Relaxed structures from a DFT study of these cases:
- (cyclopentadienyl)trimethoxohafnium adsorbed on amorphous WO3 with 4.1 OH per nm² (a model of tungsten's native oxide)
- the reaction O-H* + HfCp(OMe)3 → O-Hf(C5H5)(OMe)2* + MeOH (HfCp(OMe)3 = (cyclopentadienyl)trimethoxohafnium) on amorphous WO3 with 4.1 OH per nm² (a model of tungsten's native oxide)
- the reaction HfCp(OMe)3 → Hf(C5H5)(OMe)2* + OMe* (HfCp(OMe)3 = (cyclopentadienyl)trimethoxohafnium) on amorphous WO3 with 4.1 OH per nm² (a model of tungsten's native oxide)

They can include metastable forms and reference structures, such as a clean host or a free molecule. Learned potentials proposed many of the starting structures, and made any amorphous part.

A slab (C8H20HfO78W24), relaxed in r2SCAN+rVV10 with the first 41 atoms held:
131
Lattice="13 0 0 -6.5 11.2583 0 0 0 32.5" pbc="T T F"
O 9.265 6.312 6
O 4.03 7.802 6.834
O 5.082 1.396 6.901
O 6.802 7.093 6.996
W 8.525 6.497 7.505
O 9.619 2.319 7.848
W 5.19 7.299 7.954
O -4.59 11.031 8.09
O 8.461 4.839 8.161
O -3.351 7.589 8.39
W 5.209 1.922 8.495
O -0.436 8.037 8.542
O 4.078 3.421 8.591
O 6.772 2.964 8.651
O 0 2.267 8.779
O 4.562 5.848 8.786
O 1.914 5.646 9.039
W 8.707 3.062 9.056
O 5.324 8.605 9.173
O 6.236 0.538 9.312
O -2.498 9.728 9.434
O 3.776 1.086 9.534
O 7.17 6.813 9.628
W -1.751 8.041 9.59
W 3.144 4.679 9.686
W -3.952 10.958 9.659
O -5.116 9.355 10.006
O -2.032 6.262 10.066
O 8.383 1.628 10.191
O 9.856 3.882 10.182
O 2.038 3.284 10.321
W 0.402 2.379 10.408
O 1.269 0.734 10.642
W 6.707 8.163 10.662
O -0.513 4.042 10.75
W 7.045 0.512 11.014
O 11.819 1.503 11.228
O 2.555 7.682 11.188
O 1.342 10.29 11.179
O 3.686 5.254 11.292
O -0.996 8.367 11.286
O 5.676 9.82 11.319
W -1.938 4.945 11.466
O 5.281 7.288 11.641
O 5.386 0.205 11.75
O -3.485 10.394 11.746
O 9.296 5.76 12.071
O 7.762 7.885 12.203
W 5.096 11.236 12.191
O -0.973 6.099 12.437
W 3.583 7.04 12.364
O 7.278 1.665 12.529
O 3.224 1.669 12.666
O 3.449 10.987 12.701
O 0.655 2.824 12.814
O 10.644 3.721 12.798
W 3.861 0.12 12.962
W -0.697 8.156 13.173
W 8.76 6.858 13.411
O -2.648 7.684 13.424
O 1.041 8.671 13.366
O 2.384 6.01 13.474
O 12.589 0.026 13.648
O 3.603 8.452 13.573
O -1.322 9.71 13.622
O 7.274 5.859 14.037
O 4.672 5.816 14.086
O 5.31 0.924 14.239
W 6.811 1.876 14.33
O 8.652 2.873 14.397
O 6.098 3.468 14.398
W 2.387 9.749 14.445
O 1.44 11.25 14.449
W 0.751 3.236 14.498
O -3.69 10.798 14.47
O 2.639 3.497 14.687
W 10.186 3.702 14.717
O 9.701 5.442 14.652
O -0.867 4.048 14.774
O -0.511 7.19 14.844
O 10.956 1.769 14.894
O -4.68 8.168 14.875
W 3.112 5.292 15.096
H -1.356 6.854 15.176
O 3.979 10.448 15.327
O 0.505 1.751 15.427
W 6.118 5.456 15.444
H 0.51 5.765 15.414
O 1.139 5.018 15.55
W 11.887 0.356 15.59
O 1.826 9.01 15.891
W -4.135 9.633 15.858
O 6.725 10.334 15.951
H 3.31 1.481 16.226
O 7.105 1.773 16.241
O 4.46 4.669 16.195
O 2.896 6.739 16.201
H 2.29 7.525 16.191
O 6.099 6.939 16.265
O -2.575 9.145 16.331
H 7.633 1.045 16.584
H 7.325 3.544 16.631
O 10.196 3.639 16.611
O 7.204 4.518 16.629
H 10.697 2.973 17.097
O -4.321 11.241 17.089
C 3.21 0.957 17.18
O 11.847 0.713 17.345
H 8.559 6.892 17.338
H 4.168 0.484 17.42
O -4.97 8.878 17.567
H 2.958 1.681 17.956
C 8.354 7.612 18.13
H 4.497 7.382 18.227
Hf 6.74 10.487 18.156
H 3.337 8.717 18.273
O 5.306 9.257 18.286
H 7.501 7.256 18.711
C 4.302 8.368 18.654
H -3.762 7.712 18.767
H 1.209 1.957 19.402
H 4.237 8.284 19.747
H -3.591 11.152 19.721
C 0.968 0.982 19.798
C -4.64 11.161 19.973
C -0.317 0.559 20.227
H 11.78 1.148 20.194
C -5.375 10.067 20.49
H -4.979 9.089 20.718
C 6.287 10.485 20.669
H 5.473 9.87 21.02

A slab (C8H20HfO78W24), relaxed in r2SCAN+rVV10 with the first 41 atoms held:
131
Lattice="13 0 0 -6.5 11.2583 0 0 0 32.5" pbc="T T F"
O 9.265 6.312 6
O 4.03 7.802 6.834
O 5.082 1.396 6.901
O 6.802 7.093 6.996
W 8.525 6.497 7.505
O 9.619 2.319 7.848
W 5.19 7.299 7.954
O -4.59 11.031 8.09
O 8.461 4.839 8.161
O -3.351 7.589 8.39
W 5.209 1.922 8.495
O -0.436 8.037 8.542
O 4.078 3.421 8.591
O 6.772 2.964 8.651
O 0 2.267 8.779
O 4.562 5.848 8.786
O 1.914 5.646 9.039
W 8.707 3.062 9.056
O 5.324 8.605 9.173
O 6.236 0.538 9.312
O -2.498 9.728 9.434
O 3.776 1.086 9.534
O 7.17 6.813 9.628
W -1.751 8.041 9.59
W 3.144 4.679 9.686
W -3.952 10.958 9.659
O -5.116 9.355 10.006
O -2.032 6.262 10.066
O 8.383 1.628 10.191
O 9.856 3.882 10.182
O 2.038 3.284 10.321
W 0.402 2.379 10.408
O 1.269 0.734 10.642
W 6.707 8.163 10.662
O -0.513 4.042 10.75
W 7.045 0.512 11.014
O 11.819 1.503 11.228
O 2.555 7.682 11.188
O 1.342 10.29 11.179
O 3.686 5.254 11.292
O -0.996 8.367 11.286
O 5.699 9.849 11.312
W -1.934 4.932 11.45
O 5.278 7.309 11.643
O 5.371 0.172 11.733
O -3.505 10.414 11.776
O 9.231 5.723 12.04
O 7.751 7.891 12.199
W 5.134 11.235 12.231
O -1.008 6.108 12.44
W 3.57 7.028 12.367
O 7.225 1.686 12.486
O 3.25 1.718 12.608
O 10.636 3.737 12.775
O 3.492 10.912 12.753
W 3.881 0.176 12.937
O 0.652 2.836 12.853
W -0.74 8.157 13.185
O 2.363 5.973 13.393
W 8.724 6.802 13.365
O -2.721 7.687 13.41
O 0.986 8.648 13.485
O 3.548 8.433 13.599
O -1.393 9.697 13.65
O 6.149 11.213 13.666
O 4.652 5.905 14.11
O 7.244 5.889 14.06
O 5.299 0.927 14.216
W 6.782 1.931 14.314
O 8.609 2.916 14.288
O 6.048 3.51 14.336
O 1.459 11.248 14.319
W 2.427 9.792 14.447
W 0.726 3.239 14.539
O -3.739 10.943 14.505
O 10.924 1.747 14.65
W 10.14 3.711 14.696
O 9.696 5.464 14.66
O 2.564 3.473 14.828
O -0.933 4.018 14.812
O -0.65 7.136 14.836
O 8.209 8.221 14.843
H -1.472 6.642 14.994
W 3.067 5.356 15.089
H 0.417 5.824 15.199
O 4.012 10.456 15.314
O 1.046 5.084 15.399
O 0.423 1.755 15.506
W 6.064 5.473 15.492
W -4.661 9.827 15.602
W 11.779 0.523 15.658
O 1.881 9.243 16.031
O 7.138 1.761 16.135
O 2.753 6.709 16.127
O 6.702 10.469 16.128
O 4.451 4.689 16.192
O 6.103 6.952 16.328
O 10.094 3.462 16.544
H 7.301 3.517 16.568
O 7.187 4.493 16.598
H 7.554 0.997 16.687
H 1.421 7.096 16.883
H 10.472 2.701 17.028
O -3.735 9.63 17.014
O 11.332 1.073 17.224
O 0.767 7.509 17.521
H 4.744 8.741 17.47
H -0.562 5.939 17.727
O 8.081 0.125 17.78
H -1.441 9.124 18.045
Hf 1.714 9.387 18.162
C 0.147 6.504 18.333
C 4.147 8.801 18.369
H -1.15 10.829 18.433
H 7.621 1.997 18.527
H 3.423 6.716 18.571
H 0.902 5.831 18.745
C -1.127 9.81 18.84
C 8.096 1.068 18.851
C 3.446 7.723 18.957
H 4.303 10.939 18.96
H 9.126 1.291 19.147
H -0.371 7.016 19.14
C 3.912 9.953 19.158
O 0.163 9.487 19.336
H -1.858 9.744 19.649
H 7.547 0.683 19.716
C 2.769 8.206 20.1
C 3.058 9.586 20.227
H 2.117 7.638 20.747
H 2.669 10.244 20.989

A slab (C8H20HfO78W24), relaxed in r2SCAN+rVV10 with the first 41 atoms held:
131
Lattice="13 0 0 -6.5 11.2583 0 0 0 32.5" pbc="T T F"
O 9.265 6.312 6
O 4.03 7.802 6.834
O 5.082 1.396 6.901
O 6.802 7.093 6.996
W 8.525 6.497 7.505
O 9.619 2.319 7.848
W 5.19 7.299 7.954
O -4.59 11.031 8.09
O 8.461 4.839 8.161
O -3.351 7.589 8.39
W 5.209 1.922 8.495
O -0.436 8.037 8.542
O 4.078 3.421 8.591
O 6.772 2.964 8.651
O 0 2.267 8.779
O 4.562 5.848 8.786
O 1.914 5.646 9.039
W 8.707 3.062 9.056
O 5.324 8.605 9.173
O 6.236 0.538 9.312
O -2.498 9.728 9.434
O 3.776 1.086 9.534
O 7.17 6.813 9.628
W -1.751 8.041 9.59
W 3.144 4.679 9.686
W -3.952 10.958 9.659
O -5.116 9.355 10.006
O -2.032 6.262 10.066
O 8.383 1.628 10.191
O 9.856 3.882 10.182
O 2.038 3.284 10.321
W 0.402 2.379 10.408
O 1.269 0.734 10.642
W 6.707 8.163 10.662
O -0.513 4.042 10.75
W 7.045 0.512 11.014
O 11.819 1.503 11.228
O 2.555 7.682 11.188
O 1.342 10.29 11.179
O 3.686 5.254 11.292
O -0.996 8.367 11.286
O 5.694 9.825 11.325
W -1.934 4.933 11.455
O 5.268 7.295 11.639
O 5.368 0.186 11.742
O -3.509 10.395 11.771
O 9.228 5.71 11.995
O 7.732 7.857 12.199
W 5.123 11.232 12.224
O -1.004 6.11 12.439
W 3.577 7.047 12.37
O 7.234 1.661 12.525
O 3.228 1.685 12.651
O 3.473 10.972 12.707
O 10.653 3.746 12.794
W 3.873 0.139 12.942
O 0.634 2.902 12.942
W -0.738 8.157 13.171
O 2.397 5.965 13.436
W 8.747 6.759 13.357
O -2.731 7.69 13.371
O 0.978 8.656 13.405
O 3.551 8.428 13.608
O -1.396 9.695 13.657
O 6.101 11.228 13.685
O 7.241 5.848 14.053
O 4.668 5.852 14.126
O 5.28 0.9 14.254
W 6.785 1.849 14.344
O 7.944 0.011 14.437
O 8.611 2.854 14.382
O 6.085 3.444 14.413
W 2.38 9.749 14.508
O -3.724 10.889 14.515
W 0.711 3.269 14.629
O 9.697 5.452 14.576
W 10.138 3.663 14.72
O 10.901 1.761 14.778
O 2.598 3.511 14.823
O -0.634 7.134 14.819
O -0.931 4.037 14.895
O 8.238 8.155 14.865
H -1.413 6.567 14.95
W 3.107 5.312 15.096
H 0.487 5.936 15.193
O 3.969 10.436 15.362
O 0.42 1.729 15.484
O 1.079 5.178 15.458
W 6.11 5.445 15.501
W -4.63 9.763 15.616
W 11.776 0.463 15.699
O 1.756 9.068 15.93
O 6.738 10.418 16.1
O 7.105 1.767 16.249
O 4.478 4.649 16.197
O 2.902 6.74 16.204
O 6.126 6.924 16.332
H 7.695 1.085 16.586
H 7.333 3.513 16.631
O 10.066 3.661 16.564
O 7.219 4.49 16.642
H 2.688 2.074 16.901
H 2.223 6.798 16.949
H -2.274 4.257 17.049
H -3.036 6.4 16.996
O -3.708 9.577 17.039
O 11.457 0.902 17.313
H -1.624 7.424 17.343
O -1.319 5.377 17.516
O 1.402 3.54 17.554
C -2.163 6.523 17.644
C 2.165 2.374 17.811
H 1.515 1.556 18.134
O 1.333 6.676 18.224
Hf 0.389 4.957 18.434
H 0.726 8.624 18.535
H 2.917 2.572 18.579
H 2.475 8.35 18.587
H -2.515 6.639 18.674
C 1.505 7.933 18.863
H -0.646 2.389 19.878
H 1.46 7.818 19.949
H -2.23 4.536 20.095
C -0.338 3.373 20.203
C -1.174 4.508 20.318
H 1.849 3.13 20.556
C 0.979 3.768 20.553
C -0.375 5.608 20.708
C 0.958 5.144 20.858
H -0.718 6.621 20.86
H 1.812 5.743 21.139

A slab (C8H20HfO78W24), relaxed in r2SCAN+rVV10 with the first 41 atoms held:
131
Lattice="13 0 0 -6.5 11.2583 0 0 0 32.5" pbc="T T F"
O 9.265 6.312 6
O 4.03 7.802 6.834
O 5.082 1.396 6.901
O 6.802 7.093 6.996
W 8.525 6.497 7.505
O 9.619 2.319 7.848
W 5.19 7.299 7.954
O -4.59 11.031 8.09
O 8.461 4.839 8.161
O -3.351 7.589 8.39
W 5.209 1.922 8.495
O -0.436 8.037 8.542
O 4.078 3.421 8.591
O 6.772 2.964 8.651
O 0 2.267 8.779
O 4.562 5.848 8.786
O 1.914 5.646 9.039
W 8.707 3.062 9.056
O 5.324 8.605 9.173
O 6.236 0.538 9.312
O -2.498 9.728 9.434
O 3.776 1.086 9.534
O 7.17 6.813 9.628
W -1.751 8.041 9.59
W 3.144 4.679 9.686
W -3.952 10.958 9.659
O -5.116 9.355 10.006
O -2.032 6.262 10.066
O 8.383 1.628 10.191
O 9.856 3.882 10.182
O 2.038 3.284 10.321
W 0.402 2.379 10.408
O 1.269 0.734 10.642
W 6.707 8.163 10.662
O -0.513 4.042 10.75
W 7.045 0.512 11.014
O 11.819 1.503 11.228
O 2.555 7.682 11.188
O 1.342 10.29 11.179
O 3.686 5.254 11.292
O -0.996 8.367 11.286
O 5.666 9.819 11.31
W -1.928 4.935 11.474
O 5.276 7.284 11.633
O 5.366 0.2 11.744
O -3.505 10.403 11.77
O 9.236 5.694 12
O 7.734 7.853 12.196
W 5.084 11.223 12.205
O -0.994 6.121 12.436
W 3.587 7.045 12.36
O 7.237 1.661 12.528
O 3.206 1.688 12.663
O 3.43 10.97 12.708
O 10.706 3.771 12.848
W 3.866 0.148 12.95
O 0.599 3.012 13.106
W -0.739 8.172 13.163
O -2.731 7.697 13.347
O 2.395 5.996 13.438
W 8.754 6.755 13.358
O 0.981 8.663 13.369
O 3.565 8.448 13.576
O -1.393 9.708 13.657
O 6.053 11.205 13.659
O 7.238 5.849 14.041
O 4.656 5.84 14.103
O 5.277 0.917 14.25
W 6.777 1.878 14.342
O 7.925 -0.001 14.449
O 8.603 2.878 14.359
O 6.059 3.463 14.418
W 2.396 9.77 14.459
O -3.736 10.879 14.514
O 9.703 5.467 14.585
O 10.858 1.76 14.838
W 0.7 3.271 14.81
W 10.127 3.67 14.768
O -0.646 7.161 14.822
O 2.597 3.53 14.882
O 8.266 8.131 14.87
H -1.437 6.615 14.967
O -0.968 4.005 15.106
W 3.08 5.345 15.098
H 0.455 5.992 15.142
O 3.945 10.421 15.334
O 1.068 5.249 15.403
O 0.387 1.608 15.452
W 6.09 5.489 15.486
W -4.645 9.747 15.613
W 11.771 0.452 15.713
O 1.772 8.985 15.865
O 6.697 10.347 16.067
O 7.109 1.789 16.238
O 4.446 4.734 16.223
O 2.937 6.792 16.217
H 2.344 7.595 16.154
O 6.117 6.985 16.282
H 7.705 1.117 16.584
H 7.308 3.565 16.648
O 9.91 3.677 16.603
O 7.175 4.537 16.647
H -2.94 6.54 16.849
H 2.66 2.039 16.983
O -3.743 9.584 17.05
O 1.115 3.4 17.195
H 10.505 4.262 17.165
O 11.435 0.826 17.337
H -1.527 7.429 17.461
C 1.887 2.307 17.708
O -1.494 5.372 17.744
C -2.208 6.599 17.661
H 1.247 1.444 17.907
H 1.192 7.45 18.108
Hf 0.075 4.502 18.547
H 3.06 5.554 18.469
H 2.386 2.6 18.637
H -2.751 6.789 18.59
C 1.212 6.718 18.902
C 2.193 5.717 19.093
O -0.73 3.072 19.481
C 0.25 6.593 19.935
H 11.794 1.156 19.993
H -0.633 7.204 20.051
C 1.827 4.964 20.235
C 11.739 2.166 20.403
H 10.69 2.404 20.602
H 2.369 4.124 20.645
C 0.627 5.51 20.758
H -0.704 2.206 21.345
H 0.086 5.144 21.618

A slab (C8H20HfO78W24), relaxed in r2SCAN+rVV10 with the first 41 atoms held:
131
Lattice="13 0 0 -6.5 11.2583 0 0 0 32.5" pbc="T T F"
O 9.265 6.312 6
O 4.03 7.802 6.834
O 5.082 1.396 6.901
O 6.802 7.093 6.996
W 8.525 6.497 7.505
O 9.619 2.319 7.848
W 5.19 7.299 7.954
O -4.59 11.031 8.09
O 8.461 4.839 8.161
O -3.351 7.589 8.39
W 5.209 1.922 8.495
O -0.436 8.037 8.542
O 4.078 3.421 8.591
O 6.772 2.964 8.651
O 0 2.267 8.779
O 4.562 5.848 8.786
O 1.914 5.646 9.039
W 8.707 3.062 9.056
O 5.324 8.605 9.173
O 6.236 0.538 9.312
O -2.498 9.728 9.434
O 3.776 1.086 9.534
O 7.17 6.813 9.628
W -1.751 8.041 9.59
W 3.144 4.679 9.686
W -3.952 10.958 9.659
O -5.116 9.355 10.006
O -2.032 6.262 10.066
O 8.383 1.628 10.191
O 9.856 3.882 10.182
O 2.038 3.284 10.321
W 0.402 2.379 10.408
O 1.269 0.734 10.642
W 6.707 8.163 10.662
O -0.513 4.042 10.75
W 7.045 0.512 11.014
O 11.819 1.503 11.228
O 2.555 7.682 11.188
O 1.342 10.29 11.179
O 3.686 5.254 11.292
O -0.996 8.367 11.286
O 5.679 9.836 11.307
W -1.934 4.942 11.434
O 5.279 7.294 11.638
O 5.345 0.185 11.713
O -3.516 10.388 11.766
O 9.25 5.731 12.013
O 7.756 7.882 12.194
W 5.118 11.232 12.219
O -1.004 6.097 12.436
W 3.581 7.035 12.363
O 7.278 1.582 12.535
O 3.208 1.698 12.595
O 3.472 10.954 12.717
O 10.618 3.729 12.772
W 3.875 0.168 12.915
O 0.617 2.844 12.851
W -0.724 8.154 13.176
W 8.743 6.794 13.358
O -2.704 7.672 13.423
O 1.006 8.648 13.369
O 2.363 6.002 13.462
O 3.595 8.438 13.572
O -1.376 9.69 13.643
O 6.124 11.18 13.673
O 7.247 5.855 14.006
O 4.642 5.842 14.083
O 5.228 0.901 14.25
O 6.049 3.489 14.267
W 6.728 1.876 14.392
O 8.624 2.852 14.407
W 2.376 9.736 14.444
O 1.412 11.202 14.446
W 0.718 3.242 14.536
O -3.748 10.892 14.481
O 10.957 1.727 14.628
O 9.679 5.428 14.614
O 2.592 3.488 14.714
W 10.15 3.675 14.651
O -0.915 4.046 14.822
O -0.579 7.154 14.834
O 8.216 8.166 14.846
H -1.397 6.677 15.042
W 3.087 5.3 15.09
O 3.973 10.441 15.339
W 6.096 5.422 15.426
H 0.48 5.8 15.382
O 0.451 1.745 15.461
O 1.104 5.047 15.523
W 11.778 0.454 15.604
W -4.648 9.784 15.591
O 1.821 8.957 15.875
O 6.717 10.448 16.1
O 7.046 1.83 16.155
O 4.443 4.641 16.157
O 2.895 6.718 16.224
H 2.319 7.535 16.2
O 6.132 6.889 16.281
H 7.168 3.415 16.495
O 10.229 3.494 16.572
O 7.16 4.416 16.551
H -1.866 3.745 16.956
O -3.724 9.603 17.004
H 8.117 1.384 17.069
O 11.413 1.021 17.2
O 8.846 1.052 17.701
H 1.105 10.665 17.68
H 0.669 2.198 18.116
H 0.978 3.948 18.081
H 2.775 10.353 18.195
O -1 3.43 18.279
H 8.783 5.128 18.335
C 1.941 11.051 18.26
C 0.36 3.165 18.531
Hf 10.328 2.345 18.689
H 7.206 3.044 18.891
C 8.929 4.431 19.144
H 4.99 10.295 19.249
H 1.647 11.179 19.303
H 12.862 0.146 19.37
C 8.099 3.321 19.43
H 0.558 3.155 19.609
O 11.014 0.958 19.843
C 5.405 11.13 19.824
C 9.985 4.435 20.082
H -2.194 5.132 20.103
C 8.645 2.64 20.542
H 5.587 10.788 20.846
C 9.813 3.331 20.944
H 8.257 1.743 20.998
H 10.476 3.036 21.743

A slab (C7H16HfO77W24), relaxed in r2SCAN+rVV10 with the first 41 atoms held:
125
Lattice="13 0 0 -6.5 11.2583 0 0 0 32.5" pbc="T T F"
O 9.265 6.312 6
O 4.03 7.802 6.834
O 5.082 1.396 6.901
O 6.802 7.093 6.996
W 8.525 6.497 7.505
O 9.619 2.319 7.848
W 5.19 7.299 7.954
O -4.59 11.031 8.09
O 8.461 4.839 8.161
O -3.351 7.589 8.39
W 5.209 1.922 8.495
O -0.436 8.037 8.542
O 4.078 3.421 8.591
O 6.772 2.964 8.651
O 0 2.267 8.779
O 4.562 5.848 8.786
O 1.914 5.646 9.039
W 8.707 3.062 9.056
O 5.324 8.605 9.173
O 6.236 0.538 9.312
O -2.498 9.728 9.434
O 3.776 1.086 9.534
O 7.17 6.813 9.628
W -1.751 8.041 9.59
W 3.144 4.679 9.686
W -3.952 10.958 9.659
O -5.116 9.355 10.006
O -2.032 6.262 10.066
O 8.383 1.628 10.191
O 9.856 3.882 10.182
O 2.038 3.284 10.321
W 0.402 2.379 10.408
O 1.269 0.734 10.642
W 6.707 8.163 10.662
O -0.513 4.042 10.75
W 7.045 0.512 11.014
O 11.819 1.503 11.228
O 2.555 7.682 11.188
O 1.342 10.29 11.179
O 3.686 5.254 11.292
O -0.996 8.367 11.286
O 5.678 9.855 11.284
W -1.925 4.943 11.444
O 5.273 7.318 11.639
O 5.398 0.143 11.765
O -3.485 10.378 11.787
O 9.238 5.712 12.032
O 7.76 7.883 12.194
W 5.132 11.238 12.216
O -0.998 6.11 12.434
W 3.563 7.034 12.382
O 7.228 1.723 12.48
O 3.259 1.669 12.574
O 3.466 10.968 12.723
O 0.544 2.684 12.799
O 10.659 3.728 12.768
W 3.887 0.14 12.951
W -0.704 8.18 13.182
O 1.023 8.819 13.314
W 8.758 6.806 13.359
O -2.699 7.689 13.363
O 2.275 6.087 13.453
O 3.594 8.487 13.552
O 6.152 11.164 13.644
O -1.38 9.685 13.737
O 4.588 5.888 14.069
O 7.242 5.918 14.063
O 5.314 0.961 14.22
W 6.799 1.95 14.297
O 6.088 3.535 14.349
O 2.545 3.587 14.277
W 2.403 9.847 14.32
O 7.965 0.098 14.376
O 8.674 2.904 14.353
W 0.733 3.172 14.47
O -3.714 10.942 14.53
O 11.074 1.821 14.613
O 9.706 5.448 14.627
W 10.21 3.72 14.67
O -0.769 4.211 14.715
H -0.661 6.229 14.795
O -0.472 7.185 14.756
O 8.25 8.214 14.844
W 2.952 5.312 15.083
O 3.989 10.529 15.289
W 5.997 5.556 15.422
O 0.536 1.694 15.455
W 11.807 0.502 15.633
W -4.651 9.816 15.612
O 1.874 9.152 15.827
O 1.36 4.509 16.012
O 4.354 4.722 16.142
O 2.518 6.717 16.069
O 6.698 10.442 16.114
O 7.093 1.85 16.199
O 5.981 7.048 16.235
O 10.286 3.506 16.52
H 7.553 1.095 16.579
H 7.156 3.625 16.648
O 7.048 4.598 16.622
H 0.834 5.121 16.651
H -0.852 10.692 16.659
H 10.656 2.74 17.006
O -3.759 9.615 17.041
O 11.37 1.075 17.194
Hf 1.384 7.877 17.465
H 4.493 8.647 17.529
H -1.471 5.167 17.618
O 0.326 6.18 17.597
O -0.189 8.979 17.582
C -0.692 10.28 17.663
H -1.554 6.869 18.124
C -0.956 5.955 18.17
H -1.651 10.285 18.183
H 0.002 10.937 18.209
C 3.714 8.514 18.266
H 2.843 10.553 18.462
H 3.839 6.336 18.685
C 2.833 9.511 18.751
C 3.368 7.29 18.876
H -0.854 5.644 19.214
C 2.263 7.523 19.734
C 1.939 8.903 19.66
H 1.131 9.392 20.182
H 1.759 6.784 20.338

A slab (C7H16HfO77W24), relaxed in r2SCAN+rVV10 with the first 41 atoms held:
125
Lattice="13 0 0 -6.5 11.2583 0 0 0 32.5" pbc="T T F"
O 9.265 6.312 6
O 4.03 7.802 6.834
O 5.082 1.396 6.901
O 6.802 7.093 6.996
W 8.525 6.497 7.505
O 9.619 2.319 7.848
W 5.19 7.299 7.954
O -4.59 11.031 8.09
O 8.461 4.839 8.161
O -3.351 7.589 8.39
W 5.209 1.922 8.495
O -0.436 8.037 8.542
O 4.078 3.421 8.591
O 6.772 2.964 8.651
O 0 2.267 8.779
O 4.562 5.848 8.786
O 1.914 5.646 9.039
W 8.707 3.062 9.056
O 5.324 8.605 9.173
O 6.236 0.538 9.312
O -2.498 9.728 9.434
O 3.776 1.086 9.534
O 7.17 6.813 9.628
W -1.751 8.041 9.59
W 3.144 4.679 9.686
W -3.952 10.958 9.659
O -5.116 9.355 10.006
O -2.032 6.262 10.066
O 8.383 1.628 10.191
O 9.856 3.882 10.182
O 2.038 3.284 10.321
W 0.402 2.379 10.408
O 1.269 0.734 10.642
W 6.707 8.163 10.662
O -0.513 4.042 10.75
W 7.045 0.512 11.014
O 11.819 1.503 11.228
O 2.555 7.682 11.188
O 1.342 10.29 11.179
O 3.686 5.254 11.292
O -0.996 8.367 11.286
O 5.678 9.855 11.285
W -1.925 4.943 11.444
O 5.273 7.319 11.64
O 5.398 0.143 11.765
O -3.486 10.379 11.787
O 9.238 5.712 12.033
O 7.76 7.882 12.193
W 5.132 11.238 12.217
O -0.998 6.111 12.434
W 3.563 7.035 12.382
O 7.228 1.724 12.48
O 3.259 1.67 12.573
O 3.466 10.967 12.723
O 0.543 2.684 12.806
O 10.66 3.729 12.769
W 3.887 0.141 12.95
W -0.705 8.18 13.182
O 1.022 8.819 13.314
W 8.758 6.806 13.36
O -2.699 7.689 13.364
O 2.275 6.085 13.453
O 3.593 8.486 13.553
O 6.151 11.165 13.646
O -1.38 9.685 13.738
O 4.588 5.888 14.069
O 7.241 5.918 14.063
O 5.314 0.962 14.22
W 6.8 1.95 14.297
O 2.545 3.585 14.282
W 2.401 9.847 14.32
O 7.965 0.099 14.375
O 8.673 2.905 14.352
O 6.088 3.535 14.35
W 0.732 3.172 14.476
O -3.716 10.944 14.529
O 11.073 1.821 14.616
O 9.705 5.449 14.627
W 10.209 3.72 14.671
O -0.771 4.21 14.721
H -0.663 6.229 14.795
O -0.472 7.185 14.756
O 8.249 8.216 14.842
W 2.953 5.312 15.082
O 3.988 10.528 15.289
W 5.997 5.556 15.423
O 0.534 1.694 15.461
W 11.804 0.502 15.636
W -4.652 9.817 15.611
O 1.872 9.154 15.828
O 1.36 4.511 16.015
O 4.354 4.722 16.143
O 2.519 6.719 16.067
O 6.696 10.441 16.115
O 7.093 1.85 16.198
O 5.981 7.048 16.236
O 10.281 3.506 16.521
H 7.543 1.089 16.58
H 7.157 3.625 16.648
O 7.049 4.598 16.622
H -0.827 10.68 16.632
H 0.836 5.123 16.654
H 10.648 2.739 17.008
O -3.759 9.616 17.039
O 11.366 1.073 17.196
Hf 1.389 7.875 17.466
H 4.494 8.653 17.524
H -1.457 5.153 17.625
O 0.332 6.178 17.602
O -0.188 8.973 17.583
C -0.682 10.279 17.643
H -1.555 6.859 18.116
H -1.649 10.297 18.15
C -0.951 5.95 18.172
H 0.008 10.937 18.19
C 3.718 8.518 18.262
H 2.84 10.553 18.458
H 3.851 6.34 18.682
C 2.835 9.512 18.749
C 3.378 7.293 18.874
H -0.85 5.648 19.219
C 2.274 7.523 19.734
C 1.944 8.902 19.66
H 1.135 9.388 20.183
H 1.773 6.782 20.34
